Relaxed surfaces of CoRu3Te3Sb9 (R-3)

Miller indices refer to the conventional cell with roughly a = 13.1 Å, c = 16.1 Å. A slab's termination, or an adsorbate's site, needn't be the most stable one. Unless it was free, the lattice is the bulk crystal's, which may come from another functional.

A (10-11) slab (4 Co, 12 Ru, 36 Sb and 12 Te atoms), relaxed in r2SCAN with the first 32 atoms held:
64
Lattice="9.2663 0 0 -0.0393 9.2662 0 0 0 31.5745" pbc="T T F"
Te 9.187 1.479 11.899
Sb 1.422 4.744 11.864
Sb 7.668 4.702 11.852
Sb 9.204 7.827 12.014
Ru 2.222 2.371 12.763
Ru 6.889 2.369 12.759
Co 2.199 7.037 12.764
Ru 6.865 7.036 12.762
Sb 4.551 3.281 13.548
Sb 2.976 0.035 13.557
Te 6.031 0.064 13.647
Sb 4.489 6.141 13.555
Sb 1.4 6.297 15.025
Sb 7.67 3.126 15.098
Te 1.323 3.241 15.054
Te 7.747 6.182 15.07
Te 3.078 0.092 16.476
Sb 6.134 0.121 16.567
Sb 4.58 3.282 16.569
Sb 4.519 6.142 16.575
Ru 2.205 2.386 17.362
Co 6.871 2.385 17.359
Ru 2.181 7.054 17.365
Ru 6.848 7.051 17.36
Sb 9.132 1.596 18.109
Te 9.149 7.943 18.224
Sb 1.402 4.721 18.271
Sb 7.648 4.679 18.259
Sb 5.965 1.605 19.649
Sb 3.105 1.611 19.699
Sb 3.066 7.857 19.741
Sb 5.926 7.85 19.691
Te 3.116 0.081 7.096
Sb 6.133 0.15 7.429
Sb 4.595 6.087 7.717
Sb 4.661 3.304 7.767
Ru 2.321 2.312 8.185
Ru 2.309 7.095 8.202
Ru 6.863 7.101 8.188
Co 6.837 2.314 8.311
Sb 9.168 1.608 8.81
Sb 1.444 4.701 8.932
Sb 7.743 4.659 8.907
Te 9.215 7.953 8.944
Sb 3.104 1.549 10.45
Sb 5.963 1.539 10.45
Sb 3.089 7.834 10.49
Sb 5.964 7.828 10.459
Te 9.119 1.507 21.214
Sb 7.641 4.74 21.162
Sb 1.346 4.769 21.159
Sb 9.142 7.859 21.319
Ru 6.828 2.426 22.049
Co 2.152 7.055 22.01
Ru 6.804 7.073 22.017
Ru 2.182 2.396 22.065
Sb 4.501 3.378 22.428
Sb 4.431 6.111 22.417
Sb 3.039 0.053 22.64
Te 5.915 0.089 23.089
Sb 1.4 6.281 24.306
Te 1.295 3.342 24.379
Sb 7.64 3.285 24.4
Te 7.722 6.224 24.38

A (10-11) slab (4 Co, 12 Ru, 36 Sb and 12 Te atoms), relaxed in r2SCAN:
64
Lattice="9.2663 0 0 -0.0393 9.2662 0 0 0 33.0256" pbc="T T F"
Sb 1.356 6.332 7.2
Te 7.94 6.297 7.194
Te 3.146 0.095 8.473
Sb 6.076 0.135 8.945
Sb 4.667 3.258 9.142
Sb 4.579 6.069 9.189
Ru 2.264 7.016 9.517
Ru 6.874 7.055 9.511
Ru 2.316 2.284 9.625
Co 6.82 2.303 9.772
Sb 9.163 1.576 10.232
Sb 7.725 4.632 10.331
Sb 1.417 4.653 10.325
Te 9.214 7.923 10.399
Sb 3.103 1.542 11.902
Sb 5.954 1.55 11.935
Sb 3.087 7.822 11.924
Sb 5.949 7.82 11.905
Sb 1.421 4.745 13.239
Sb 7.676 4.702 13.241
Te 9.182 1.485 13.34
Sb 9.21 7.824 13.455
Ru 2.211 2.377 14.213
Ru 6.894 2.373 14.235
Co 2.2 7.036 14.203
Ru 6.872 7.028 14.212
Sb 2.968 0.037 15.004
Sb 4.547 3.282 15.011
Sb 4.489 6.139 15
Te 6.044 0.06 15.119
Te 1.323 3.254 16.506
Te 7.747 6.169 16.519
Sb 1.397 6.284 16.458
Sb 7.672 3.139 16.567
Te 3.065 0.096 17.907
Sb 6.141 0.12 18.021
Sb 4.581 3.284 18.025
Sb 4.523 6.141 18.015
Ru 2.198 2.395 18.813
Co 6.87 2.387 18.823
Ru 2.176 7.05 18.79
Ru 6.859 7.045 18.813
Sb 9.127 1.599 19.57
Te 9.154 7.938 19.686
Sb 1.394 4.721 19.785
Sb 7.649 4.678 19.787
Sb 3.121 1.602 21.121
Sb 5.983 1.601 21.102
Sb 3.116 7.873 21.091
Sb 5.967 7.881 21.123
Te 9.122 1.499 22.626
Sb 1.345 4.79 22.695
Sb 7.653 4.77 22.7
Sb 9.173 7.847 22.794
Co 2.249 7.119 23.254
Ru 6.754 7.139 23.4
Ru 2.196 2.368 23.515
Ru 6.806 2.407 23.508
Sb 4.491 3.354 23.837
Sb 4.403 6.165 23.883
Sb 3.033 0.022 24.081
Te 5.963 0.061 24.553
Te 1.13 3.126 25.832
Sb 7.714 3.091 25.826

A (3-1-24) slab (8 Co, 24 Ru, 72 Sb and 24 Te atoms), relaxed in r2SCAN:
128
Lattice="9.2663 0 0 0.0786 29.2652 0 0 0 28.4052" pbc="T T F"
Te 0.139 11.617 7.224
Ru 2.328 11.829 8.492
Ru 7.235 11.791 8.542
Sb 1.539 7.52 9.181
Sb 7.886 7.506 9.212
Sb 6.254 22.006 9.245
Sb 4.832 2.603 9.271
Te 3.316 22.083 9.281
Sb 4.772 12.22 9.363
Sb 0.219 17.168 9.47
Te 1.482 3.993 9.642
Sb 1.66 13.807 9.826
Ru 2.499 1.548 9.878
Ru 7.168 16.149 9.923
Te 0.167 20.064 9.937
Sb 3.5 28.372 9.904
Co 7.033 1.65 10.016
Sb 7.969 3.88 10.031
Te 8.005 13.688 9.951
Sb 6.371 28.481 9.96
Co 2.385 16.164 10.053
Sb 4.729 15.097 10.247
Sb 3.369 18.376 10.197
Sb 6.158 18.444 10.174
Te 6.23 24.78 10.19
Sb 0.076 0.906 10.26
Sb 4.763 5.379 10.267
Sb 1.629 10.195 10.29
Sb 3.3 24.86 10.29
Sb 7.938 10.173 10.358
Ru 2.451 5.94 11.181
Ru 7.08 5.94 11.239
Ru 7.104 20.562 11.239
Ru 2.457 20.551 11.277
Sb 4.829 11.38 12.126
Te 3.277 1.649 12.261
Sb 6.244 1.578 12.27
Te 0.135 6.502 12.323
Sb 4.795 21.083 12.34
Sb 0.253 25.847 12.326
Sb 1.607 16.299 12.368
Sb 7.921 16.271 12.371
Ru 7.168 24.937 12.645
Sb 3.357 7.877 12.723
Te 1.557 12.782 12.695
Sb 1.687 22.553 12.685
Co 2.512 24.932 12.689
Sb 3.426 27.33 12.686
Sb 6.273 27.38 12.698
Sb 6.215 7.93 12.81
Ru 2.452 10.324 12.787
Co 7.124 10.33 12.813
Sb 7.912 12.7 12.818
Te 8.037 22.462 12.768
Te 0.203 28.856 12.943
Sb 4.786 14.253 13.036
Sb 3.157 4.428 13.201
Te 6.187 4.365 13.204
Sb 1.642 19.016 13.221
Sb 0.119 9.374 13.349
Sb 7.935 18.992 13.251
Sb 4.788 23.899 13.315
Ru 2.424 0.085 14.14
Ru 7.091 0.088 14.167
Ru 2.45 14.694 14.238
Ru 7.117 14.696 14.265
Sb 0.156 5.407 15.056
Sb 4.831 20.147 15.09
Te 3.355 10.416 15.202
Sb 6.384 10.353 15.204
Sb 7.978 25.031 15.184
Sb 1.685 25.054 15.154
Sb 4.755 0.528 15.369
Te 0.151 15.191 15.462
Sb 1.629 2.081 15.587
Co 2.417 4.451 15.592
Ru 7.09 4.457 15.619
Sb 3.326 6.851 15.596
Te 1.583 21.585 15.637
Te 7.984 1.999 15.71
Sb 6.184 6.904 15.682
Sb 3.347 16.666 15.707
Sb 6.194 16.716 15.719
Co 7.108 19.114 15.717
Sb 7.932 21.494 15.72
Ru 2.452 19.109 15.76
Sb 8.013 27.747 16.038
Sb 1.699 27.776 16.035
Te 0.14 8.279 16.082
Te 6.265 13.132 16.145
Sb 3.297 13.203 16.135
Sb 0.1 18.199 16.079
Sb 4.825 22.963 16.066
Sb 4.712 3.401 16.279
Ru 7.162 23.496 17.128
Ru 2.461 8.841 17.166
Ru 7.09 8.842 17.225
Ru 2.516 23.484 17.166
Sb 1.603 4.608 18.047
Sb 7.912 4.586 18.115
Sb 4.778 9.403 18.138
Sb 0.199 13.875 18.145
Sb 6.32 19.186 18.115
Te 3.389 19.266 18.215
Sb 3.462 25.603 18.232
Sb 6.25 25.67 18.208
Sb 4.891 28.95 18.159
Sb 1.573 10.901 18.375
Co 2.508 13.132 18.39
Sb 3.248 15.566 18.445
Co 7.235 27.883 18.352
Te 1.536 1.093 18.455
Ru 7.042 13.233 18.527
Sb 6.12 15.674 18.501
Te 0.186 23.982 18.469
Ru 2.452 27.897 18.482
Sb 7.881 0.974 18.579
Te 8.059 10.788 18.763
Sb 0.134 26.878 18.935
Sb 4.769 2.561 19.043
Sb 4.71 12.178 19.134
Te 6.304 21.963 19.125
Sb 1.655 7.275 19.193
Sb 8.002 7.261 19.224
Sb 3.366 22.041 19.16
Ru 2.307 2.99 19.863
Ru 7.213 2.952 19.913
Te 0.136 3.165 21.181

A (11-20) slab (4 Co, 12 Ru, 36 Sb and 12 Te atoms), relaxed in r2SCAN with the first 22 atoms held:
64
Lattice="9.2663 0 0 0.0786 13.132 0 0 0 26.5648" pbc="T T F"
Ru 2.323 3.307 11.625
Co 6.989 3.31 11.624
Co 2.356 9.822 11.624
Ru 7.022 9.825 11.623
Te 3.196 5.558 12.616
Sb 1.579 12.082 12.605
Sb 7.825 12.12 12.626
Sb 9.25 3.34 12.712
Sb 6.251 5.474 12.66
Sb 4.647 9.9 12.816
Sb 1.557 8.751 13.748
Sb 3.222 2.208 13.828
Sb 6.082 2.248 13.797
Te 7.904 8.801 13.861
Sb 4.708 11.931 14.83
Ru 6.968 0.002 14.914
Te 9.266 1.239 14.933
Te 0.04 5.327 14.853
Ru 2.338 6.564 14.872
Ru 7.005 6.569 14.871
Ru 2.379 13.129 14.915
Sb 4.676 7.768 14.956
Sb 1.472 2.157 7.248
Te 7.83 2.215 7.328
Sb 6.11 8.749 7.335
Sb 3.249 8.757 7.365
Te 0.074 11.834 8.29
Sb 4.684 5.411 8.402
Ru 2.247 0.011 8.475
Ru 6.996 0.018 8.489
Ru 2.391 6.535 8.514
Ru 6.969 6.557 8.532
Te 0.051 7.596 8.624
Sb 4.622 0.836 8.663
Te 1.448 4.255 9.344
Sb 3.269 10.844 9.442
Sb 6.132 10.866 9.396
Sb 7.79 4.3 9.463
Sb 4.7 3.124 10.41
Sb 0.097 9.787 10.489
Sb 1.488 1.037 10.629
Sb 3.128 7.691 10.596
Sb 7.779 1.061 10.652
Te 6.145 7.593 10.656
Sb 3.246 4.342 15.919
Sb 6.083 4.366 15.929
Te 1.484 10.893 15.903
Sb 7.839 10.961 15.989
Sb 4.71 9.788 17.004
Te 6.113 0.945 17.23
Sb 3.053 1.023 17.174
Sb 0.05 3.261 17.201
Sb 1.535 7.515 17.207
Sb 7.79 7.534 17.247
Co 2.408 3.313 17.965
Co 7.032 9.938 17.991
Ru 6.848 3.333 18.121
Ru 2.265 9.934 18.094
Sb 4.512 3.442 19.011
Sb 9.185 9.873 18.971
Sb 1.56 5.395 19.208
Sb 6.197 11.92 19.245
Sb 7.888 5.451 19.268
Te 3.245 12.079 19.267

A (01-12) slab (4 Co, 12 Ru, 36 Sb and 12 Te atoms), relaxed in r2SCAN with the first 22 atoms held:
64
Lattice="9.2663 0 0 0 13.0767 0 0 0 26.6052" pbc="T T F"
Ru 2.3 3.247 11.594
Ru 6.968 3.248 11.589
Ru 2.298 9.829 11.592
Ru 6.966 9.83 11.587
Sb 7.747 5.536 12.602
Sb 1.501 5.558 12.64
Te 3.156 12.084 12.599
Sb 6.212 12.041 12.683
Sb 4.63 3.333 12.792
Te 0.001 9.847 12.829
Sb 7.748 2.125 13.776
Te 1.401 2.237 13.826
Sb 3.184 8.712 13.838
Sb 6.044 8.742 13.798
Ru 2.283 -0.001 14.849
Co 6.949 0 14.847
Sb 4.568 5.346 14.823
Sb 9.21 11.988 14.817
Sb 4.659 1.193 14.924
Co 2.278 6.538 14.901
Ru 6.944 6.54 14.898
Sb 0.017 7.627 14.931
Te 1.371 8.738 7.237
Sb 6.002 2.192 7.284
Sb 7.712 8.582 7.278
Sb 3.126 2.094 7.412
Sb 9.189 5.503 8.315
Sb 4.543 11.9 8.316
Ru 6.876 0.012 8.432
Ru 2.259 6.557 8.391
Sb 0.037 0.781 8.519
Co 7.007 6.55 8.527
Sb 4.692 7.37 8.577
Co 2.332 13.042 8.557
Sb 6.054 4.342 9.345
Te 7.824 10.787 9.291
Sb 3.194 4.319 9.358
Sb 1.487 10.872 9.369
Te 0 3.155 10.284
Sb 4.634 9.649 10.343
Sb 3.104 1.063 10.528
Te 6.091 1.01 10.589
Sb 1.504 7.555 10.6
Sb 7.809 7.553 10.59
Te 7.818 4.309 15.909
Sb 1.473 4.412 15.945
Sb 3.181 10.889 15.922
Sb 6.031 10.922 15.879
Sb 4.597 3.201 16.988
Te 9.215 9.753 16.992
Sb 7.738 0.938 17.116
Sb 3.019 7.562 17.091
Sb 1.464 0.965 17.16
Te 6.057 7.516 17.167
Ru 6.809 9.882 18.05
Ru 2.169 3.349 18.068
Ru 7.03 3.364 18.085
Ru 2.341 9.873 18.074
Sb 4.575 9.993 19.141
Te 3.108 5.518 19.239
Sb 5.989 5.46 19.232
Sb 7.698 12.072 19.238
Te 9.225 3.403 19.304
Sb 1.371 12.063 19.259

A (10-11) slab (8 Co, 24 Ru, 72 Sb and 24 Te atoms), relaxed in r2SCAN:
128
Lattice="9.2663 0 0 -0.0786 18.5324 0 0 0 33.0256" pbc="T T F"
Te 1.312 3.203 7.195
Sb 1.388 6.141 7.172
Te 7.739 6.094 7.213
Sb 7.629 3.157 7.29
Te 3.168 0.069 8.524
Te 3.081 9.355 8.493
Sb 6.051 9.407 8.908
Sb 6.088 0.123 8.953
Sb 4.55 6.073 9.141
Sb 4.563 15.334 9.146
Sb 4.621 3.336 9.171
Sb 4.621 12.552 9.231
Ru 2.216 7.008 9.512
Ru 6.864 7.05 9.525
Ru 2.25 2.361 9.551
Co 6.899 2.388 9.59
Ru 2.281 11.554 9.627
Ru 2.286 16.366 9.642
Ru 6.828 16.351 9.635
Co 6.79 11.56 9.767
Sb 9.125 10.862 10.231
Sb 9.177 1.573 10.273
Sb 7.712 13.908 10.285
Sb 1.413 13.958 10.304
Sb 1.405 4.695 10.393
Sb 7.703 4.672 10.424
Te 9.193 7.941 10.37
Te 9.187 17.199 10.363
Sb 3.106 1.575 11.88
Sb 5.967 1.58 11.867
Sb 3.068 7.812 11.913
Sb 5.943 7.812 11.909
Sb 3.066 10.795 11.901
Sb 5.921 10.79 11.927
Sb 3.064 17.115 11.933
Sb 5.929 17.087 11.916
Sb 1.398 14.005 13.212
Sb 7.645 13.963 13.209
Te 9.189 1.476 13.347
Sb 1.421 4.746 13.285
Sb 7.671 4.701 13.303
Te 9.146 10.754 13.334
Sb 9.203 7.831 13.455
Sb 9.179 17.083 13.457
Ru 2.222 2.373 14.22
Ru 6.89 2.368 14.231
Co 2.196 7.035 14.212
Ru 6.868 7.03 14.225
Ru 2.177 11.641 14.21
Ru 6.855 11.642 14.224
Co 2.168 16.301 14.201
Ru 6.84 16.293 14.207
Sb 2.975 0.037 15.011
Sb 4.549 3.282 15.011
Sb 4.487 6.142 15.01
Sb 2.93 9.302 15.004
Sb 4.512 12.547 15
Sb 4.457 15.402 15.001
Te 6.044 0.057 15.112
Te 6.005 9.333 15.118
Te 1.315 3.248 16.509
Te 7.745 6.176 16.532
Sb 1.393 6.286 16.471
Te 1.286 12.513 16.494
Te 7.715 15.441 16.516
Sb 1.37 15.548 16.457
Sb 7.661 3.141 16.569
Sb 7.638 12.403 16.555
Te 3.066 0.099 17.913
Te 3.026 9.356 17.907
Sb 6.135 0.12 18.015
Sb 4.573 3.287 18.025
Sb 4.519 6.142 18.026
Sb 6.101 9.387 18.021
Sb 4.544 12.546 18.016
Sb 4.481 15.407 18.014
Ru 2.191 2.396 18.819
Co 6.862 2.388 18.825
Ru 2.175 7.047 18.802
Ru 6.854 7.047 18.816
Ru 2.162 11.658 18.801
Co 6.835 11.654 18.814
Ru 2.141 16.321 18.794
Ru 6.808 16.316 18.806
Sb 9.118 1.606 19.568
Sb 9.094 10.858 19.571
Te 9.151 7.935 19.692
Sb 7.61 13.943 19.741
Sb 1.359 13.988 19.723
Te 9.108 17.213 19.679
Sb 1.386 4.725 19.816
Sb 7.633 4.684 19.813
Sb 3.101 1.602 21.109
Sb 5.967 1.574 21.092
Sb 3.109 7.899 21.099
Sb 5.965 7.894 21.124
Sb 3.088 10.877 21.116
Sb 5.963 10.877 21.113
Sb 5.925 17.114 21.146
Sb 3.064 17.109 21.159
Sb 1.328 14.017 22.602
Sb 7.626 13.994 22.633
Te 9.11 1.49 22.663
Sb 7.617 4.731 22.722
Sb 1.319 4.781 22.741
Te 9.104 10.748 22.655
Sb 9.172 7.827 22.795
Sb 9.12 17.116 22.753
Co 2.24 7.129 23.258
Ru 2.202 2.337 23.39
Ru 6.744 2.323 23.384
Ru 6.75 7.135 23.399
Co 2.131 16.301 23.436
Ru 2.166 11.639 23.501
Ru 6.815 11.681 23.514
Ru 6.78 16.328 23.475
Sb 4.409 6.137 23.795
Sb 4.468 3.355 23.88
Sb 4.481 12.616 23.885
Sb 4.409 15.353 23.855
Sb 3.021 0.033 24.073
Sb 2.98 9.282 24.118
Te 5.941 0.088 24.501
Te 5.95 9.334 24.533
Sb 1.401 15.532 25.736
Te 1.291 12.595 25.813
Te 7.719 15.486 25.831
Sb 7.643 12.548 25.854
